Relaxed surfaces of Y4CoGa3W4O24 (P1)

Miller indices refer to the conventional cell with roughly a = 10.8 Å, b = 5.1 Å, c = 7.3 Å, alpha = 90.1°, beta = 90.1°, gamma = 90.1°. A slab's termination, or an adsorbate's site, needn't be the most stable one. Unless it was free, the lattice is the bulk crystal's, which may come from another functional.

A (3-10) slab (4 Co, 12 Ga, 96 O, 16 W and 16 Y atoms), relaxed in r2SCAN+rVV10 with the first 59 atoms held:
144
Lattice="7.2564 0 0 -0.04 18.8129 0 0 0 27.0816" pbc="T T F"
O 6.79 10.675 11.384
Y 1.801 6.385 11.523
O 0.284 14.382 11.516
O 3.319 14.468 11.509
O 5.481 3.032 11.687
Ga 3.56 12.572 11.698
W 0.014 12.424 11.751
Y 1.783 16.117 11.818
Ga 3.573 3.473 11.921
W 0.028 3.512 12.039
O 5.448 8.443 11.995
O 5.453 12.923 12.042
O 1.803 4.173 12.15
W 3.663 9.087 12.106
O 1.811 18.425 12.068
Co -0.016 8.992 12.23
Y 5.426 15.211 12.321
W 3.675 0.081 12.381
O 1.828 9.502 12.436
Y 5.423 6.227 12.545
Ga 7.18 18.791 12.458
O 6.932 16.879 12.629
O 3.912 16.99 12.591
O 3.149 1.829 12.813
O 0.473 1.909 12.759
O 5.438 0.45 12.978
O 3.337 7.203 13.018
O 0.292 7.3 13.068
O 6.788 4.508 13.524
O 0.427 12.362 13.514
O 4.101 4.465 13.581
O 3.155 12.28 13.557
O 3.918 9.546 13.97
O 6.951 9.553 14.017
O 1.777 16.306 14.111
O 4.067 14.878 14.284
O 6.779 14.879 14.338
Y 1.79 10.588 14.477
O 0.273 18.585 14.47
O 3.308 18.671 14.462
O 5.469 7.236 14.641
W 0.003 16.627 14.705
Ga 3.549 16.775 14.652
Y 1.813 1.507 14.772
Ga 3.562 7.676 14.874
O 5.437 12.646 14.949
O 1.841 3.816 15.022
W 0.017 7.716 14.993
O 5.442 17.126 14.995
O 1.792 8.377 15.103
W 3.652 13.291 15.059
Co -0.027 13.196 15.184
Y 5.456 0.602 15.274
W 3.664 4.285 15.335
Ga 7.209 4.182 15.411
O 1.817 13.705 15.39
O 3.941 2.381 15.544
Y 5.412 10.43 15.499
O 6.961 2.269 15.583
O 4.161 14.676 7.594
O 2.927 3.887 7.731
O 1.701 8.133 8.08
O 3.948 1.029 8.215
O 7.115 1.115 8.254
O 3.867 6.563 8.347
O 5.614 17.642 8.435
O 6.826 6.551 8.521
Y 2.029 2.014 8.594
O 0.184 10.218 8.569
O 3.376 10.292 8.567
O 1.779 18.462 8.632
Ga 3.507 8.43 8.704
W 0.065 8.275 8.85
O 5.444 8.767 8.796
O 5.403 4.304 8.929
Ga 3.708 18.128 8.904
W 3.562 4.949 9.046
Y 1.806 11.764 8.98
O 1.782 14.165 8.954
W 7.197 18.219 9.083
W 3.713 14.662 9.24
Co 7.152 4.929 9.351
Y 5.397 10.959 9.38
Y 5.415 2.114 9.523
O 1.734 5.392 9.53
O 3.9 12.745 9.608
Ga 0.047 14.604 9.624
O 6.956 12.667 9.675
O 3.244 16.452 9.659
O 0.44 16.529 9.807
O 5.469 14.99 9.943
O 3.319 2.977 10.099
O 0.28 3.175 10.089
O 4.143 0.18 10.648
O 6.817 0.247 10.626
O 3.16 8.122 10.593
O 0.444 8.156 10.593
O 3.906 5.34 10.985
O 6.941 5.37 11.102
O 1.791 12.07 11.18
O 4.095 10.683 11.357
O 0.476 6.109 15.702
O 3.138 6.032 15.769
O 5.427 4.685 15.918
O 3.292 11.371 15.924
O 0.258 11.511 16.06
O 4.09 8.656 16.526
O 6.762 8.696 16.476
O 3.113 16.454 16.453
O 0.417 16.611 16.483
O 6.943 13.753 16.943
O 3.887 13.684 16.992
O 1.867 1.764 17.119
O 4.08 0.259 17.382
O 6.851 0.315 17.359
O 3.35 4.077 17.444
Ga 3.689 2.167 17.48
O 0.286 4.014 17.457
Y 1.735 14.689 17.54
O 5.347 11.407 17.572
Y 1.776 5.776 17.704
Ga 3.415 11.711 17.745
W 0.092 2.046 17.811
W 7.152 11.87 18.046
W 3.531 17.347 17.956
O 5.434 2.607 18.133
Y 5.466 4.968 18.11
O 5.457 16.984 18.053
Co 0.011 17.376 18.074
O 1.831 7.999 18.209
O 1.763 12.521 18.218
Ga 7.178 8.338 18.349
W 3.734 8.458 18.27
Y 5.565 14.752 18.39
O 1.855 17.823 18.41
O 7.018 6.475 18.499
O 3.823 6.553 18.567
O 0.255 10.238 18.674
O 3.207 10.15 18.757
O 0.245 15.723 18.841
O 3.482 15.737 18.927
O 5.384 8.629 18.991
O 6.523 12.919 19.353
O 0.553 2.009 19.459

A (3-10) slab (4 Co, 12 Ga, 96 O, 16 W and 16 Y atoms), relaxed in r2SCAN+rVV10 with the first 63 atoms held:
144
Lattice="7.2564 0 0 -0.04 18.8129 0 0 0 27.527" pbc="T T F"
Y 1.801 6.385 11.523
O 0.284 14.382 11.516
O 3.319 14.468 11.509
O 5.481 3.032 11.687
Ga 3.56 12.572 11.698
W 0.014 12.424 11.751
Y 1.783 16.117 11.818
Ga 3.573 3.473 11.921
W 0.028 3.512 12.039
O 5.448 8.443 11.995
O 5.453 12.923 12.042
O 1.803 4.173 12.15
W 3.663 9.087 12.106
O 1.811 18.425 12.068
Co -0.016 8.992 12.23
Y 5.426 15.211 12.321
W 3.675 0.081 12.381
O 1.828 9.502 12.436
Y 5.423 6.227 12.545
Ga 7.18 18.791 12.458
O 6.932 16.879 12.629
O 3.912 16.99 12.591
O 3.149 1.829 12.813
O 0.473 1.909 12.759
O 5.438 0.45 12.978
O 3.337 7.203 13.018
O 0.292 7.3 13.068
O 6.788 4.508 13.524
O 0.427 12.362 13.514
O 4.101 4.465 13.581
O 3.155 12.28 13.557
O 3.918 9.546 13.97
O 6.951 9.553 14.017
O 1.777 16.306 14.111
O 4.067 14.878 14.284
O 6.779 14.879 14.338
Y 1.79 10.588 14.477
O 0.273 18.585 14.47
O 3.308 18.671 14.462
O 5.469 7.236 14.641
W 0.003 16.627 14.705
Ga 3.549 16.775 14.652
Y 1.813 1.507 14.772
Ga 3.562 7.676 14.874
O 5.437 12.646 14.949
O 1.841 3.816 15.022
W 0.017 7.716 14.993
O 5.442 17.126 14.995
O 1.792 8.377 15.103
W 3.652 13.291 15.059
Co -0.027 13.196 15.184
Y 5.456 0.602 15.274
W 3.664 4.285 15.335
Ga 7.209 4.182 15.411
O 1.817 13.705 15.39
O 3.941 2.381 15.544
Y 5.412 10.43 15.499
O 6.961 2.269 15.583
O 0.462 6.112 15.713
O 3.138 6.032 15.767
O 5.427 4.653 15.932
O 3.326 11.406 15.971
O 0.281 11.504 16.022
O 4.087 14.825 7.629
O 3.011 3.798 7.69
O 7.043 1.186 8.07
O 1.718 8.119 8.083
O 3.882 6.555 8.288
O 6.841 6.533 8.44
O 0.176 10.194 8.532
O 3.378 10.298 8.545
O 5.3 18.054 8.504
O 1.939 0.004 8.666
Y 1.743 2.328 8.687
Ga 3.502 8.438 8.719
W 0.063 8.245 8.827
O 5.437 8.739 8.801
O 5.401 4.266 8.873
W 7.08 18.329 8.941
W 3.585 4.966 9.006
Y 1.774 11.72 8.961
O 1.754 14.161 8.967
Ga 3.496 18.005 9.196
Co 7.149 4.913 9.265
W 3.667 14.614 9.275
O 0.298 16.603 9.276
Y 5.406 10.928 9.385
O 1.758 5.291 9.455
O 3.918 12.761 9.532
Y 5.442 2.192 9.645
O 6.913 12.667 9.605
Ga -0.012 14.547 9.595
O 3.038 16.392 9.813
O 5.436 15.066 9.929
O 3.34 2.879 10.058
O 0.239 3.096 10.062
O 6.874 0.245 10.541
O 4.116 0.327 10.565
O 0.431 8.122 10.566
O 3.16 8.088 10.582
O 3.908 5.288 10.919
O 6.949 5.324 11.12
O 1.79 12.1 11.119
O 4.081 10.682 11.314
O 6.8 10.681 11.36
O 3.163 16.474 16.441
O 0.426 16.615 16.447
O 4.099 8.657 16.497
O 6.769 8.688 16.454
O 3.932 13.68 16.941
O 6.971 13.74 16.918
O 4.096 0.282 17.141
O 1.865 1.8 17.094
O 6.869 0.331 17.349
O 0.289 4.036 17.44
O 3.359 4.072 17.404
Ga 3.715 2.105 17.485
Y 1.905 14.897 17.493
O 5.385 11.417 17.558
Y 1.783 5.771 17.734
W 0.1 2.049 17.822
Ga 3.481 11.752 17.785
O 5.512 16.955 17.871
W 7.223 11.947 18.043
Co 0.033 17.371 18.025
O 5.449 2.628 18.129
Y 5.476 4.961 18.132
O 1.848 8.004 18.176
O 1.814 12.558 18.203
W 3.75 8.467 18.255
Y 5.537 14.824 18.32
W 3.622 17.567 18.298
Ga 7.21 8.377 18.362
O 1.779 17.819 18.357
O 7.029 6.501 18.492
O 3.833 6.558 18.567
O 0.289 10.268 18.623
O 3.227 10.144 18.749
O 0.263 15.752 18.79
O 3.528 15.709 18.878
O 5.402 8.639 18.96
O 6.542 12.952 19.333
O 0.578 2.039 19.458
O 4.023 18.359 19.764

A (310) slab (4 Co, 12 Ga, 96 O, 16 W and 16 Y atoms), relaxed in r2SCAN+rVV10 with the first 60 atoms held:
144
Lattice="7.2564 0 0 0.026 18.8449 0 0 0 27.1356" pbc="T T F"
O 3.192 13.298 11.369
O 0.464 13.311 11.461
O 3.944 9.633 11.606
O 6.977 9.586 11.597
Y 5.474 17.671 11.597
Co 7.267 11.457 11.677
O 1.844 2.178 11.757
W 3.689 11.542 11.809
Y 5.438 7.894 11.917
Ga 7.213 1.687 11.969
O 1.825 15.615 12.018
W 3.668 1.724 12.091
O 1.854 11.09 12.086
W 0.051 14.948 12.118
O 5.431 1.038 12.235
O 5.484 5.58 12.154
Ga 3.597 14.947 12.275
Y 1.816 8.801 12.414
W 0.032 5.086 12.486
Ga 3.577 5.211 12.489
O 5.49 14.505 12.488
Y 1.831 17.836 12.62
O 0.307 7.038 12.749
O 3.352 7.118 12.675
O 4.105 3.312 12.858
O 6.792 3.351 12.918
O 1.806 4.757 13.07
O 6.98 16.814 13.061
O 3.96 16.813 13.178
O 6.816 11.68 13.547
O 3.142 0.724 13.588
O 4.104 11.731 13.565
O 0.466 0.748 13.681
O 0.321 14.503 14.039
O 3.356 14.481 14.123
O 5.463 7.658 14.188
O 3.181 9.091 14.318
O 0.453 9.104 14.409
O 6.966 5.379 14.545
Y 5.463 13.464 14.546
O 3.933 5.426 14.555
Co 7.256 7.25 14.626
O 1.859 16.816 14.706
W 3.678 7.335 14.757
Y 5.427 3.687 14.866
Ga 7.228 16.325 14.918
O 1.843 6.883 15.035
O 1.814 11.408 14.967
W 3.683 16.362 15.04
O 5.473 1.373 15.103
W 0.04 10.741 15.067
Ga 3.586 10.74 15.224
O 5.446 15.676 15.184
W 0.021 0.879 15.434
Ga 3.566 1.004 15.438
Y 1.805 4.595 15.363
O 5.479 10.298 15.437
O 3.341 2.911 15.623
Y 1.82 13.629 15.568
O 0.296 2.831 15.698
O 0.589 9.45 7.727
O 6.55 1.309 7.768
O 3.483 4.112 8.287
O 0.32 4.169 8.305
O 5.475 15.846 8.314
O 3.266 17.381 8.34
O 2.011 6.387 8.499
O 3.82 13.809 8.541
O 0.296 17.47 8.512
Y 5.65 3.184 8.665
O 5.452 5.555 8.71
O 7.043 13.754 8.727
Co 7.262 15.592 8.813
O 1.804 0.927 8.911
W 3.773 15.71 8.886
Ga 0.118 5.877 8.996
O 1.846 15.254 9.041
W 7.19 0.265 9.095
W 3.603 5.806 9.128
O 5.468 9.853 9.051
Y 5.467 12.256 9.079
Ga 3.447 0.113 9.382
W 0.119 9.345 9.368
Y 1.803 13.056 9.487
Y 1.803 3.1 9.597
O 5.381 18.674 9.551
Ga 3.712 9.403 9.687
O 3.382 11.33 9.694
O 4.11 7.501 9.844
O 6.915 7.563 9.753
O 0.307 11.28 9.793
O 1.88 9.019 10.047
O 6.964 2.203 10.145
O 3.931 2.117 10.184
O 4.104 15.929 10.634
O 6.811 15.888 10.576
O 3.175 4.962 10.666
O 0.511 5.057 10.744
O 0.303 18.716 11.043
O 5.476 11.882 11.25
O 3.329 18.647 11.208
O 4.138 17.953 15.782
O 6.789 17.993 15.828
O 6.94 12.643 15.939
O 1.801 0.505 15.986
O 3.918 12.595 16.157
O 6.847 7.453 16.431
O 4.139 7.454 16.487
O 3.154 15.406 16.546
O 0.484 15.387 16.584
O 3.33 10.25 17.044
O 0.292 10.382 17.037
O 5.515 3.412 17.145
O 0.456 4.904 17.35
O 3.29 4.9 17.433
O 3.929 1.169 17.503
O 6.996 1.17 17.482
Co 0.081 3.038 17.491
Y 5.421 9.346 17.604
O 1.742 12.655 17.608
W 3.757 3.11 17.848
Ga 7.088 12.273 17.767
Y 5.419 18.26 17.791
W 7.23 6.626 17.979
O 1.83 2.622 18.096
W 3.553 12.194 18.097
Y 1.843 0.24 18.177
Ga 3.75 6.577 18.22
O 5.406 11.524 18.273
W 0.119 15.577 18.327
O 5.482 16.057 18.326
O 1.818 6.897 18.402
Ga 3.557 15.702 18.421
Y 1.998 9.254 18.501
O 5.623 6.077 18.621
O 0.224 17.519 18.577
O 3.414 17.575 18.576
O 6.861 13.876 18.749
O 7.096 8.321 18.845
O 3.886 13.818 18.771
O 3.928 8.29 18.917
O 1.754 15.439 19.082
O 2.881 11.146 19.397
O 4.176 3.089 19.507

A (100) slab (1 Co, 3 Ga, 24 O, 4 W and 4 Y atoms), relaxed in r2SCAN+rVV10 with the first 16 atoms held:
36
Lattice="5.1374 0 0 -0.0155 7.2563 0 0 0 26.9142" pbc="T T F"
O 1.155 3.936 11.051
Y 2.305 1.81 11.235
O 4.252 5.461 12.031
Co 4.832 7.255 12.156
O 0.242 1.844 12.28
W 4.846 3.677 12.312
O 3.205 0.449 13.042
O 3.157 3.176 12.96
O 0.587 6.806 13.815
O 0.561 4.094 13.859
W 2.243 0.033 14.52
Ga 2.326 3.58 14.649
O 2.806 5.474 14.569
O 1.635 1.806 14.821
Y 4.84 5.452 15.657
O 3.709 0.307 15.838
O 4.568 0.446 7.603
O 1.866 6.613 8.555
W 0.29 0.029 9.011
O 4.754 5.334 9.063
O 0.916 1.932 9.295
Ga 0.097 3.581 9.425
Y 2.778 5.557 10.341
O 3.987 0.295 10.458
O 3.735 3.355 10.465
O 1.204 7.014 11.055
O 3.809 3.394 15.828
O 1.162 6.967 16.344
O 1.358 3.924 16.488
Y 0.179 1.943 16.582
Ga 2.633 7.221 17.433
O 3.434 5.559 17.596
O 2.128 1.692 17.826
W 2.787 3.675 17.898
O 4.36 2.95 18.354
O 1.966 4.068 19.33
